Relaxed structures from a DFT study of As on O's site in HfZrO4 (P-1)

They can include metastable forms and reference structures, such as a clean host or a free molecule. Learned potentials proposed many of the starting structures, and made any amorphous part.

A periodic cell (AsHf24O95Zr24, atomic moments summing to 0.7 μB), relaxed in r2SCAN:
144
Lattice="4.2063 -10.4216 -5.2528 -4.2767 -10.3946 5.2606 -6.9153 -0.0147 -10.4522" pbc="T T T"
Zr -3.568 -10.635 -14.193
O -2.486 -9.009 -12.96
O -4.289 -11.274 -12.259
O -4.335 -6.08 -12.242
Zr -0.904 -10.247 -11.971
Hf -3.155 -12.824 -11.556
Hf -3.16 -7.605 -11.546
O -4.903 -13.837 -11.28
O -4.871 -8.681 -11.264
O -6.821 -16.818 -10.587
O -6.713 -11.694 -10.556
O -1.57 -11.714 -10.586
O -6.738 -1.338 -10.57
O -6.695 -6.504 -10.549
O -2.044 -9.167 -10.357
O -3.97 -17.431 -9.614
O -3.891 -12.173 -9.646
O -3.878 -7.002 -9.632
Hf -5.854 -18.228 -9.427
Hf -5.628 -13.219 -9.355
Hf -5.62 -8.042 -9.355
Hf -0.482 -8.045 -9.403
Hf -5.544 -2.871 -9.353
Zr -2.742 -15.868 -8.943
Zr -7.937 -15.775 -8.915
Zr -7.846 -10.656 -8.912
Zr -2.705 -10.652 -8.943
Zr -2.691 -5.466 -8.943
Zr -7.819 -5.429 -8.912
O -4.476 -14.771 -8.682
O -4.448 -9.56 -8.662
O 0.675 -9.57 -8.715
O -4.482 -4.468 -8.688
O -1.123 -11.798 -7.976
O -1.103 -6.601 -7.976
O -6.339 -16.898 -7.942
O -6.239 -11.768 -7.934
O -6.258 -6.6 -7.929
O -6.213 -1.412 -7.926
O -1.633 -14.291 -7.741
O -6.772 -14.246 -7.708
O -6.767 -9.073 -7.697
O -1.615 -9.077 -7.741
O -6.716 -3.863 -7.713
O -3.445 -16.503 -7.023
O -8.553 -11.32 -6.99
O -3.412 -11.291 -7.016
O 1.69 -11.292 -7.049
O -3.402 -6.092 -7.002
O -8.491 -5.969 -6.951
Zr -5.144 -10.19 -6.751
Zr -0.036 -10.204 -6.768
Zr -5.179 -15.408 -6.744
Zr -5.154 -5.022 -6.732
Hf -2.271 -18.025 -6.32
Hf -7.388 -12.832 -6.265
Hf -2.252 -12.819 -6.324
Hf -7.428 -7.601 -6.307
Hf -2.226 -7.611 -6.322
O -9.287 -8.39 -6.24
O -4.012 -19.085 -6.1
O 1.115 -8.65 -6.08
O -3.969 -3.464 -6.065
O -9.13 -13.862 -6.014
O -3.961 -13.899 -6.048
O -3.944 -8.668 -6.042
O -0.689 -11.698 -5.355
O -5.843 -16.926 -5.338
O -0.702 -16.912 -5.349
O -5.738 -11.724 -5.325
O -5.837 -6.499 -5.311
O -0.673 -6.484 -5.343
O -6.26 -14.401 -5.116
O -1.172 -14.352 -5.123
O -6.226 -9.145 -5.103
O -1.161 -9.145 -5.111
O -6.278 -3.941 -5.099
O -1.143 -3.928 -5.119
O -3.027 -17.385 -4.433
O -2.985 -12.19 -4.407
O 2.103 -12.138 -4.428
O -2.978 -6.962 -4.408
O 2.112 -6.927 -4.441
O -2.976 -1.772 -4.421
O -7.939 -12.445 -4.265
Hf 0.398 -13.221 -4.156
As -8.95 -10.06 -4.221
Hf -4.69 -13.3 -4.137
Hf -4.689 -8.015 -4.14
Hf 0.418 -8.028 -4.145
Hf -4.698 -2.837 -4.134
Zr -1.819 -15.859 -3.719
Zr -6.635 -10.71 -3.68
Zr -1.815 -10.646 -3.712
Zr -1.792 -5.43 -3.702
O 1.56 -14.744 -3.454
O -3.559 -14.784 -3.432
O -3.568 -9.576 -3.429
O 1.591 -9.534 -3.447
O -3.54 -4.358 -3.438
O -0.248 -16.971 -2.733
O -0.228 -11.769 -2.731
O -5.354 -6.588 -2.711
O -0.215 -6.564 -2.722
O -5.229 -11.885 -2.64
O -0.782 -19.467 -2.517
O -5.887 -14.305 -2.482
O -0.746 -14.255 -2.504
O -5.825 -9.092 -2.478
O -0.72 -9.053 -2.494
O -0.73 -3.849 -2.494
O -2.573 -16.482 -1.807
O -2.504 -11.261 -1.764
O -7.59 -11.229 -1.766
O -2.516 -6.083 -1.774
Zr -4.29 -15.394 -1.495
Zr 0.85 -15.352 -1.538
Zr -4.222 -10.189 -1.455
Zr 0.87 -10.193 -1.528
Zr -4.252 -4.992 -1.501
Zr 0.849 -4.981 -1.501
Hf -1.431 -18.013 -1.121
Hf -6.506 -12.814 -1.054
Hf -1.369 -12.8 -1.073
Hf -1.341 -7.595 -1.068
Hf -1.351 -2.382 -1.082
O -3.098 -13.868 -0.794
O -3.061 -8.658 -0.781
O -3.071 -3.463 -0.798
O -4.932 -11.675 -0.065
O -0.459 -19.46 0.091
O -0.289 -14.298 0.126
O -5.387 -9.122 0.135
O -0.265 -9.135 0.126
O -0.245 -3.941 0.125
O -2.123 -12.158 0.824
O -2.09 -6.956 0.858
Hf -3.864 -13.188 1.114
Hf -3.812 -8.031 1.139
Zr -6.056 -10.621 1.552
O -2.718 -14.707 1.833
O -2.675 -9.581 1.8
O -4.479 -11.751 2.541
Zr -3.354 -10.17 3.785

A periodic cell (AsHf24O95Zr24, charge +2, atomic moments summing to 0.7 μB), relaxed in r2SCAN:
144
Lattice="4.2063 -10.4216 -5.2528 -4.2767 -10.3946 5.2606 -6.9153 -0.0147 -10.4522" pbc="T T T"
Zr -3.629 -10.671 -14.226
O -2.313 -9.04 -13.026
O -4.285 -11.282 -12.279
O -4.332 -6.097 -12.257
Zr -0.932 -10.278 -11.932
Hf -3.18 -12.83 -11.553
Hf -3.148 -7.606 -11.556
O -4.894 -13.874 -11.276
O -4.838 -8.702 -11.272
O -6.769 -16.884 -10.566
O -6.714 -11.703 -10.559
O -1.592 -11.711 -10.59
O -6.695 -6.516 -10.557
O -2.055 -9.166 -10.368
O -3.908 -12.172 -9.656
O -3.887 -6.973 -9.665
O -3.931 -17.461 -9.56
Hf -5.802 -18.243 -9.409
Hf -5.637 -13.228 -9.366
Hf -5.612 -8.036 -9.367
Hf -0.498 -8.036 -9.404
Hf -5.668 -2.904 -9.37
Zr -2.743 -15.852 -8.929
Zr -7.938 -15.795 -8.92
Zr -2.724 -10.651 -8.936
Zr -7.851 -10.642 -8.921
Zr -7.848 -5.469 -8.915
Zr -2.703 -5.446 -8.948
O -4.485 -14.773 -8.678
O -4.45 -9.552 -8.658
O 0.651 -9.563 -8.72
O -4.445 -4.353 -8.667
O -1.141 -11.797 -7.979
O -1.118 -6.587 -7.986
O -6.187 -1.358 -7.985
O -6.336 -16.909 -7.947
O -6.261 -11.77 -7.932
O -6.246 -6.577 -7.936
O -1.645 -14.293 -7.741
O -6.781 -14.246 -7.72
O -6.757 -9.063 -7.687
O -1.629 -9.071 -7.748
O -6.751 -3.856 -7.724
O 1.664 -11.306 -7.074
O -3.452 -16.483 -7.007
O -8.6 -11.356 -7.034
O -3.429 -11.297 -7.019
O -8.552 -6.095 -6.96
O -3.42 -6.084 -7.025
Zr -0.056 -10.207 -6.772
Zr -5.185 -15.397 -6.742
Zr -5.137 -10.185 -6.747
Zr -5.147 -4.993 -6.74
Hf -2.293 -18.013 -6.31
Hf -7.383 -12.835 -6.317
Hf -2.258 -12.821 -6.325
Hf -7.348 -7.592 -6.287
Hf -2.23 -7.6 -6.336
O -4.024 -19.098 -6.116
O 1.125 -8.676 -6.07
O -3.972 -3.455 -6.056
O -9.117 -13.883 -5.977
O -3.988 -13.887 -6.046
O -3.947 -8.657 -6.046
O -9.098 -8.648 -5.969
O -0.702 -11.703 -5.357
O -0.67 -6.481 -5.351
O -5.853 -16.904 -5.344
O -0.716 -16.914 -5.342
O -5.792 -11.712 -5.306
O -5.828 -6.481 -5.312
O -1.204 -14.36 -5.121
O -6.316 -14.34 -5.105
O -6.201 -9.122 -5.084
O -1.169 -9.14 -5.119
O -6.283 -3.932 -5.106
O -1.159 -3.917 -5.134
As -8.885 -10.313 -4.62
O -3.015 -1.738 -4.461
O -3.043 -17.389 -4.43
O -3.001 -12.18 -4.415
O 2.062 -12.157 -4.436
O -2.973 -6.943 -4.426
O 2.121 -6.942 -4.448
O -8.161 -12.139 -4.333
Hf 0.403 -8.026 -4.151
Hf -4.691 -13.292 -4.14
Hf 0.365 -13.243 -4.144
Hf -4.659 -7.987 -4.133
Hf -4.71 -2.843 -4.129
Zr -1.837 -15.863 -3.715
Zr -1.816 -10.645 -3.72
Zr -1.792 -5.42 -3.706
Zr -6.56 -10.632 -3.626
O -3.574 -14.788 -3.436
O 1.556 -14.754 -3.433
O -3.583 -9.578 -3.43
O 1.6 -9.523 -3.444
O -3.537 -4.338 -3.431
O -0.257 -16.979 -2.721
O -0.232 -11.773 -2.732
O -5.363 -6.581 -2.708
O -0.215 -6.561 -2.731
O -5.237 -11.862 -2.65
O -0.809 -19.464 -2.521
O -5.895 -14.281 -2.49
O -0.758 -14.265 -2.504
O -5.818 -9.07 -2.456
O -0.716 -9.055 -2.502
O -0.726 -3.854 -2.509
O -2.578 -16.488 -1.8
O -2.505 -11.267 -1.775
O -7.624 -11.211 -1.845
O -2.528 -6.091 -1.793
Zr -4.3 -15.391 -1.503
Zr 0.834 -15.373 -1.54
Zr 0.863 -10.194 -1.528
Zr -4.27 -5.008 -1.504
Zr 0.857 -4.989 -1.512
Zr -4.194 -10.183 -1.436
Hf -1.446 -18.017 -1.108
Hf -6.515 -12.809 -1.062
Hf -1.37 -12.802 -1.079
Hf -1.339 -7.589 -1.082
Hf -1.418 -2.421 -1.117
O -3.1 -13.871 -0.798
O -3.051 -8.663 -0.774
O -3.105 -3.491 -0.783
O 0.091 -1.388 -0.16
O -4.952 -11.675 -0.086
O -0.388 -19.502 0.085
O -0.292 -14.328 0.115
O -5.393 -9.121 0.134
O -0.253 -9.134 0.12
O -0.282 -3.977 0.113
O -2.141 -12.129 0.805
O -2.11 -6.949 0.828
Hf -3.864 -13.199 1.09
Hf -3.836 -8.015 1.122
Zr -6.099 -10.615 1.519
O -2.705 -14.699 1.834
O -2.667 -9.522 1.843
O -4.515 -11.756 2.499
Zr -3.482 -10.252 3.691

A periodic cell (AsHf24O95Zr24, charge +5), relaxed in r2SCAN:
144
Lattice="4.2063 -10.4216 -5.2528 -4.2767 -10.3946 5.2606 -6.9153 -0.0147 -10.4522" pbc="T T T"
Zr -3.606 -10.586 -14.135
O -2.175 -9.125 -13.139
O -4.263 -11.243 -12.259
O -4.323 -6.059 -12.245
Zr -0.937 -10.312 -11.873
Hf -3.17 -12.836 -11.541
Hf -3.145 -7.581 -11.545
O -4.902 -13.854 -11.293
O -4.839 -8.665 -11.285
O -6.777 -16.846 -10.574
O -6.696 -6.447 -10.552
O -6.713 -11.663 -10.547
O -1.602 -11.715 -10.538
O -2.073 -9.159 -10.391
O -6.214 -0.951 -10.404
O -3.867 -6.96 -9.675
O -3.914 -12.179 -9.645
Hf -5.822 -18.222 -9.463
Hf -5.631 -13.23 -9.376
Hf -5.592 -8.006 -9.369
Hf -0.502 -8.015 -9.411
Hf -5.612 -2.942 -9.289
Zr -2.749 -15.87 -8.947
Zr -7.932 -15.779 -8.918
Zr -7.8 -10.565 -8.949
Zr -2.736 -10.642 -8.919
Zr -2.665 -5.45 -8.932
Zr -7.835 -5.437 -8.917
O 0.608 -9.581 -8.756
O -4.492 -14.811 -8.715
O -4.48 -9.558 -8.662
O -4.426 -4.379 -8.662
O -1.14 -11.801 -7.953
O -1.105 -6.579 -7.973
O -6.354 -16.956 -7.949
O -6.352 -11.782 -7.923
O -6.252 -6.579 -7.933
O -6.158 -1.41 -7.907
O -1.662 -14.302 -7.752
O -6.746 -14.281 -7.733
O -6.774 -9.055 -7.706
O -1.643 -9.064 -7.75
O -6.74 -3.892 -7.713
O 1.705 -11.251 -7.085
O -3.451 -16.508 -7.037
O -3.442 -11.297 -7.012
O -8.589 -6.135 -6.99
O -3.414 -6.094 -7.023
Zr -5.15 -15.427 -6.759
Zr -0.061 -10.19 -6.774
Zr -5.15 -10.198 -6.74
Zr -5.142 -5.024 -6.722
O -8.471 -11.122 -6.645
Hf -2.303 -18.03 -6.316
Hf -7.298 -12.937 -6.3
Hf -2.238 -12.813 -6.326
Hf -7.372 -7.608 -6.309
Hf -2.242 -7.609 -6.326
O -4.019 -19.115 -6.118
O -3.967 -13.897 -6.056
O 1.093 -8.627 -6.09
O -3.983 -3.452 -6.066
O -9.103 -13.819 -5.995
O -9.166 -8.793 -5.962
O -3.994 -8.658 -6.041
O -0.728 -16.891 -5.363
O -5.838 -16.902 -5.341
O -5.76 -11.735 -5.289
O -0.657 -11.681 -5.347
O -5.863 -6.521 -5.325
O -0.69 -6.466 -5.35
O -6.293 -14.352 -5.122
O -1.14 -14.33 -5.123
O -6.303 -9.191 -5.085
O -1.178 -9.132 -5.118
O -6.284 -3.949 -5.107
O -1.159 -3.898 -5.142
As -8.82 -10.608 -4.971
O 2.293 -12.132 -4.516
O 2.1 -6.906 -4.451
O -3.036 -1.739 -4.474
O -3.035 -17.382 -4.429
O -2.96 -12.185 -4.409
O -2.991 -6.959 -4.411
O -8.07 -12.205 -4.34
O -8.16 -7.105 -4.348
Hf -4.651 -13.28 -4.158
Hf 0.402 -13.194 -4.151
Hf 0.384 -7.997 -4.151
Hf -4.676 -8.007 -4.14
Hf -4.736 -2.847 -4.123
Zr -1.841 -15.82 -3.729
Zr -1.802 -10.626 -3.715
Zr -1.805 -5.414 -3.722
Zr -6.518 -10.673 -3.563
O 1.588 -14.697 -3.457
O -3.575 -14.778 -3.432
O -3.594 -9.597 -3.435
O 1.624 -9.485 -3.442
O -3.548 -4.337 -3.45
O -0.262 -16.923 -2.743
O -0.17 -11.739 -2.744
O -5.359 -6.584 -2.718
O -0.214 -6.529 -2.731
O -0.92 -19.349 -2.616
O -5.2 -11.845 -2.641
O -5.89 -14.26 -2.497
O -0.739 -14.207 -2.524
O -5.822 -9.079 -2.467
O -0.703 -9.027 -2.507
O -0.725 -3.825 -2.534
O -7.637 -11.209 -1.884
O -2.571 -16.4 -1.794
O -2.522 -6.046 -1.795
O -2.453 -11.229 -1.742
Zr 0.825 -15.347 -1.563
Zr -4.308 -15.362 -1.493
Zr 0.862 -10.166 -1.526
Zr -4.287 -5.01 -1.54
Zr 0.873 -4.948 -1.525
Zr -4.163 -10.17 -1.428
Hf -1.465 -2.447 -1.152
Hf -1.513 -17.932 -1.096
Hf -1.351 -12.787 -1.064
Hf -1.328 -7.54 -1.102
Hf -6.516 -12.837 -1.045
O -3.095 -13.818 -0.776
O -3.046 -8.615 -0.803
O -3.109 -3.422 -0.85
O -4.956 -11.665 -0.065
O -0.43 -19.449 0.021
O -0.297 -14.299 0.109
O -5.384 -9.11 0.1
O -0.253 -9.102 0.118
O -0.24 -3.835 0.096
O -2.112 -6.897 0.797
O -2.118 -12.08 0.916
Hf -3.852 -7.911 1.039
Hf -3.847 -13.172 1.094
Zr -6.169 -10.602 1.463
O -2.693 -14.675 1.833
O -2.684 -9.466 1.83
O -4.485 -11.708 2.568
Zr -3.7 -10.028 3.489

A periodic cell (AsHf24O95Zr24, charge +4, atomic moments summing to 0.7 μB), relaxed in r2SCAN:
144
Lattice="4.2063 -10.4216 -5.2528 -4.2767 -10.3946 5.2606 -6.9153 -0.0147 -10.4522" pbc="T T T"
Zr -3.607 -10.665 -14.195
O -2.188 -9.096 -13.092
O -4.255 -11.27 -12.265
O -4.307 -6.078 -12.237
Zr -0.93 -10.304 -11.882
Hf -3.174 -12.839 -11.537
Hf -3.126 -7.6 -11.549
O -4.896 -13.857 -11.267
O -4.818 -8.692 -11.272
O -6.757 -16.872 -10.556
O -1.599 -11.72 -10.557
O -6.722 -1.301 -10.591
O -6.701 -11.678 -10.536
O -6.678 -6.494 -10.549
O -2.053 -9.167 -10.371
O -3.859 -6.973 -9.667
O -3.912 -12.174 -9.633
Hf -5.789 -18.238 -9.439
Hf -5.632 -13.23 -9.357
Hf -5.581 -8.015 -9.368
Hf -0.488 -8.026 -9.397
Hf -5.642 -2.897 -9.342
Zr -2.726 -15.866 -8.928
Zr -7.921 -15.793 -8.907
Zr -7.816 -10.561 -8.937
Zr -2.719 -10.65 -8.917
Zr -7.829 -5.449 -8.908
Zr -2.681 -5.448 -8.931
O -4.476 -14.802 -8.695
O 0.636 -9.574 -8.723
O -4.426 -4.349 -8.674
O -4.459 -9.562 -8.65
O -1.131 -11.802 -7.958
O -1.102 -6.581 -7.97
O -6.152 -1.364 -7.967
O -6.329 -16.947 -7.946
O -6.372 -11.776 -7.895
O -6.229 -6.572 -7.932
O -6.743 -14.275 -7.714
O -1.64 -14.301 -7.739
O -6.756 -9.053 -7.695
O -1.627 -9.068 -7.738
O -6.737 -3.858 -7.714
O 1.71 -11.272 -7.061
O -3.438 -16.506 -7.018
O -3.433 -11.307 -7.008
O -3.409 -6.086 -7.021
O -8.543 -6.098 -6.949
Zr -0.046 -10.204 -6.76
Zr -5.148 -15.424 -6.749
Zr -5.124 -10.187 -6.734
Zr -5.134 -4.995 -6.736
O -8.519 -11.098 -6.623
Hf -2.28 -18.021 -6.297
Hf -7.313 -12.92 -6.276
Hf -2.234 -12.822 -6.317
Hf -7.333 -7.581 -6.305
Hf -2.218 -7.6 -6.323
O -4.002 -19.119 -6.101
O 1.123 -8.658 -6.066
O -3.968 -3.448 -6.058
O -3.965 -13.901 -6.044
O -9.108 -13.822 -6.013
O -9.104 -8.71 -6.006
O -3.954 -8.655 -6.036
O -5.833 -16.903 -5.337
O -0.698 -16.906 -5.335
O -5.753 -11.729 -5.283
O -0.675 -11.695 -5.343
O -5.825 -6.495 -5.312
O -0.663 -6.472 -5.341
O -1.17 -14.351 -5.118
O -6.298 -14.343 -5.111
O -6.223 -9.155 -5.08
O -1.161 -9.138 -5.106
O -6.274 -3.943 -5.1
O -1.152 -3.904 -5.133
As -8.7 -10.42 -4.953
O -3.034 -1.727 -4.478
O -3.027 -17.386 -4.419
O -2.965 -12.188 -4.399
O 2.124 -12.162 -4.427
O -8.12 -12.143 -4.356
O -2.961 -6.95 -4.407
O 2.129 -6.934 -4.439
O -8.12 -7.113 -4.31
Hf -4.646 -13.294 -4.144
Hf 0.388 -13.228 -4.137
Hf -4.648 -7.987 -4.126
Hf 0.406 -8.018 -4.138
Hf -4.717 -2.852 -4.118
Zr -1.821 -15.845 -3.71
Zr -1.795 -10.639 -3.704
Zr -1.781 -5.41 -3.701
Zr -6.483 -10.659 -3.569
O -3.56 -14.789 -3.425
O 1.573 -14.746 -3.43
O -3.586 -9.599 -3.423
O 1.633 -9.509 -3.438
O -3.526 -4.333 -3.431
O -0.243 -16.959 -2.71
O -0.201 -11.762 -2.72
O -5.344 -6.583 -2.701
O -0.199 -6.543 -2.722
O -0.877 -19.405 -2.557
O -5.188 -11.864 -2.633
O -5.883 -14.269 -2.492
O -0.741 -14.243 -2.493
O -0.694 -9.043 -2.495
O -0.706 -3.823 -2.504
O -5.804 -9.073 -2.445
O -7.623 -11.2 -1.894
O -2.564 -16.446 -1.783
O -2.506 -6.069 -1.781
O -2.461 -11.243 -1.728
Zr -4.293 -15.374 -1.489
Zr 0.844 -15.361 -1.537
Zr 0.884 -10.188 -1.527
Zr -4.25 -4.997 -1.505
Zr 0.875 -4.974 -1.513
Zr -4.156 -10.175 -1.409
Hf -1.479 -17.965 -1.086
Hf -1.343 -12.796 -1.051
Hf -1.317 -7.563 -1.085
Hf -1.389 -2.409 -1.09
Hf -6.504 -12.825 -1.048
O -3.087 -13.834 -0.774
O -3.029 -8.638 -0.771
O -3.078 -3.459 -0.793
O -4.951 -11.669 -0.075
O -0.367 -19.495 0.058
O -0.283 -14.317 0.129
O -5.373 -9.116 0.131
O -0.24 -9.124 0.126
O -0.249 -3.936 0.122
O -2.085 -6.943 0.838
O -2.1 -12.113 0.924
Hf -3.841 -13.189 1.103
Hf -3.826 -7.965 1.097
Zr -6.137 -10.612 1.485
O -2.695 -14.707 1.833
O -2.695 -9.535 1.857
O -4.503 -11.72 2.503
Zr -3.681 -10.147 3.607

A periodic cell (AsHf12O47Zr12, charge -1), relaxed in r2SCAN:
72
Lattice="-6.0065 5.1987 -5.2178 -6.0416 -5.2094 -5.2139 -3.3502 0.0228 10.493" pbc="T T T"
O -8.596 -0.945 -7.114
Zr -10.239 0.272 -6.706
Hf -7.443 -2.426 -6.358
Hf -7.378 2.705 -6.32
O -8.907 1.455 -5.692
O -10.931 -1.263 -5.294
O -6.393 -3.931 -5.132
O -11.381 1.295 -5.095
O -6.177 1.31 -5.011
O -8.171 -1.692 -4.407
O -8.128 3.472 -4.426
Hf -4.97 -2.638 -4.248
Hf -9.841 -2.817 -4.077
Hf -9.83 2.38 -4.06
Zr -12.044 -0.22 -3.657
Zr -6.999 -0.137 -3.711
O -8.62 0.987 -3.231
O -5.427 -1.252 -2.759
O -10.471 -1.337 -2.684
O -5.295 3.922 -2.726
O -5.819 -3.841 -2.551
O -10.991 1.366 -2.422
O -5.821 1.416 -2.449
O -12.796 -0.905 -1.771
O -7.68 -0.914 -1.802
O -7.649 4.284 -1.794
O -2.5 -0.806 -1.717
Zr -14.571 0.178 -1.48
Zr -4.249 0.255 -1.492
Zr -9.345 0.221 -1.444
Hf -6.501 -2.391 -1.103
Hf -6.45 2.837 -1.039
O -8.159 -3.552 -0.78
O -8.092 1.701 -0.697
O -3.083 1.758 -0.739
O -9.978 -1.382 -0.097
O -4.886 -1.321 -0.147
O -10.322 1.142 0.147
O -5.348 1.278 0.147
O -7.245 -1.736 0.726
O -12.362 -1.599 0.811
O -7.215 3.496 0.847
Hf -8.926 -2.894 1.105
Hf -8.873 2.335 1.196
Zr -5.996 -0.277 1.48
Zr -0.933 -0.241 1.505
Zr -10.968 -0.334 1.579
O -2.625 0.897 1.846
O -7.748 -4.326 1.86
O -7.602 0.894 1.884
As -12.202 1.905 2.044
O -9.513 -1.449 2.539
O -4.392 -1.325 2.514
O -9.554 3.83 2.541
O -10.105 -3.884 2.755
O -4.922 1.356 2.781
O -9.75 1.24 2.917
O -6.768 -1.112 3.206
Zr -3.385 0.174 3.748
Zr -8.249 0.154 3.859
Hf -5.545 2.84 4.169
Hf -5.681 -2.428 4.273
O -7.408 -3.482 4.498
O -7.194 1.732 4.545
O -9.343 -1.211 5.083
O -4.11 -1.376 5.187
O -9.143 3.937 5.157
O -4.459 1.216 5.385
O -6.795 -1.062 5.625
Hf -8.017 2.453 6.399
Zr -5.254 -0.289 6.788
O -6.801 1.06 7.198

A periodic cell (AsHf12O47Zr12, charge +1), relaxed in r2SCAN:
72
Lattice="-6.0065 5.1987 -5.2178 -6.0416 -5.2094 -5.2139 -3.3502 0.0228 10.493" pbc="T T T"
O -10.968 -1.042 -8.241
O -8.488 -0.767 -7.027
Zr -10.274 0.236 -6.603
Hf -7.411 -2.389 -6.342
Hf -7.381 2.814 -6.309
O -9.103 1.765 -6.033
O -10.965 -1.285 -5.333
O -6.465 -3.82 -5.132
O -6.247 1.29 -5.101
O -11.392 1.28 -5.027
O -8.154 -1.675 -4.415
O -8.125 3.493 -4.399
Hf -9.826 -2.811 -4.106
Hf -4.887 -2.611 -4.143
Hf -9.847 2.439 -4.097
Zr -6.993 -0.138 -3.702
Zr -12.053 -0.224 -3.622
O -8.687 0.933 -3.381
O -10.445 -1.351 -2.694
O -5.415 -1.216 -2.696
O -5.783 1.584 -2.488
O -5.771 -3.733 -2.436
O -10.992 1.369 -2.423
O -7.66 -0.825 -1.752
O -2.521 -0.827 -1.753
O -7.444 4.337 -1.82
O -12.731 -0.897 -1.699
Zr -9.406 0.222 -1.48
Zr -4.25 0.246 -1.506
Zr -14.499 0.203 -1.4
Hf -6.491 -2.336 -1.03
Hf -6.537 2.757 -0.94
O -8.141 -3.501 -0.756
O -3.116 1.819 -0.84
O -8.225 1.747 -0.735
O -9.925 -1.31 -0.074
O -4.906 -1.255 -0.083
O -10.518 1.24 0.178
O -5.387 1.277 0.169
O -7.196 -1.766 0.896
O -7.233 3.453 0.907
O -12.058 -2.076 0.99
As -13.297 0.257 1.042
Hf -8.906 -2.895 1.146
Hf -8.965 2.399 1.171
Zr -0.889 -0.173 1.452
Zr -10.889 -0.314 1.573
Zr -6.032 -0.213 1.584
O -7.786 0.849 1.838
O -2.604 0.899 1.813
O -7.767 -4.368 1.886
O -4.426 -1.344 2.55
O -9.46 -1.436 2.608
O -9.587 3.839 2.558
O -10.116 -3.875 2.756
O -10.066 1.337 2.777
O -4.883 1.352 2.767
O -6.692 -0.79 3.553
Zr -3.295 0.194 3.73
Zr -8.452 0.255 3.785
Hf -5.602 -2.385 4.212
Hf -5.503 2.78 4.195
O -7.394 -3.296 4.425
O -7.28 1.798 4.437
O -9.229 3.892 5.121
O -4.008 -1.313 5.162
O -9.207 -1.199 5.17
O -4.396 1.201 5.334
O -6.333 -1.84 6.191
Hf -7.943 2.388 6.327
Zr -5.143 -0.218 6.792
O -6.95 0.766 7.012

A periodic cell (AsHf12O47Zr12, charge +3), relaxed in r2SCAN:
72
Lattice="-6.0065 5.1987 -5.2178 -6.0416 -5.2094 -5.2139 -3.3502 0.0228 10.493" pbc="T T T"
O -8.594 -0.877 -7.116
Zr -10.327 0.116 -6.616
Hf -7.471 -2.439 -6.345
Hf -7.318 2.819 -6.264
O -9.077 1.704 -6.074
O -10.966 -1.31 -5.281
O -6.42 -3.955 -5.154
O -11.395 1.252 -5.077
O -6.231 1.289 -5.089
O -8.136 -1.756 -4.44
O -8.1 3.41 -4.407
Hf -5.029 -2.756 -4.273
Hf -9.845 -2.854 -4.103
Hf -9.835 2.389 -4.137
Zr -6.952 -0.191 -3.735
Zr -12.051 -0.247 -3.636
O -8.686 0.842 -3.454
O -5.378 -1.367 -2.754
O -10.465 -1.392 -2.698
O -5.302 3.838 -2.675
O -5.675 -3.917 -2.575
O -5.866 1.344 -2.488
O -10.947 1.323 -2.401
O -12.769 -0.911 -1.754
O -7.641 -0.915 -1.827
O -7.654 4.271 -1.79
O -2.46 -0.758 -1.704
Zr -9.313 0.146 -1.567
Zr -4.262 0.207 -1.512
Zr -14.497 0.187 -1.446
Hf -6.451 -2.409 -1.087
Hf -6.5 2.769 -1.058
O -8.136 -3.529 -0.791
O -3.141 1.786 -0.828
O -8.308 1.718 -0.731
O -4.889 -1.309 -0.126
O -9.996 -1.246 -0.098
O -5.404 1.259 0.132
O -10.771 1.438 0.455
O -12.367 -1.686 0.844
O -7.212 -1.728 0.76
O -7.229 3.48 0.82
Hf -8.861 -2.874 1.094
Hf -8.874 2.42 1.178
Zr -0.932 -0.274 1.539
Zr -6.029 -0.227 1.516
Zr -10.994 -0.432 1.567
O -2.625 0.86 1.815
O -7.719 -4.295 1.898
O -7.745 0.885 1.854
As -11.854 2.214 1.936
O -9.544 -1.452 2.529
O -4.457 -1.376 2.502
O -9.462 3.858 2.597
O -10.078 -3.878 2.758
O -10.015 1.213 2.839
O -4.939 1.325 2.761
O -6.79 -0.952 3.417
Zr -3.364 0.201 3.733
Zr -8.422 0.239 3.778
Hf -5.602 -2.389 4.091
Hf -5.556 2.8 4.158
O -7.255 1.732 4.489
O -7.312 -3.536 4.602
O -9.235 -1.262 5.107
O -4.122 -1.285 5.169
O -9.106 3.948 5.217
O -4.435 1.305 5.375
O -6.543 -1.658 6.032
Hf -8.037 2.4 6.385
Zr -5.092 -0.136 6.845
O -6.857 0.893 7.069
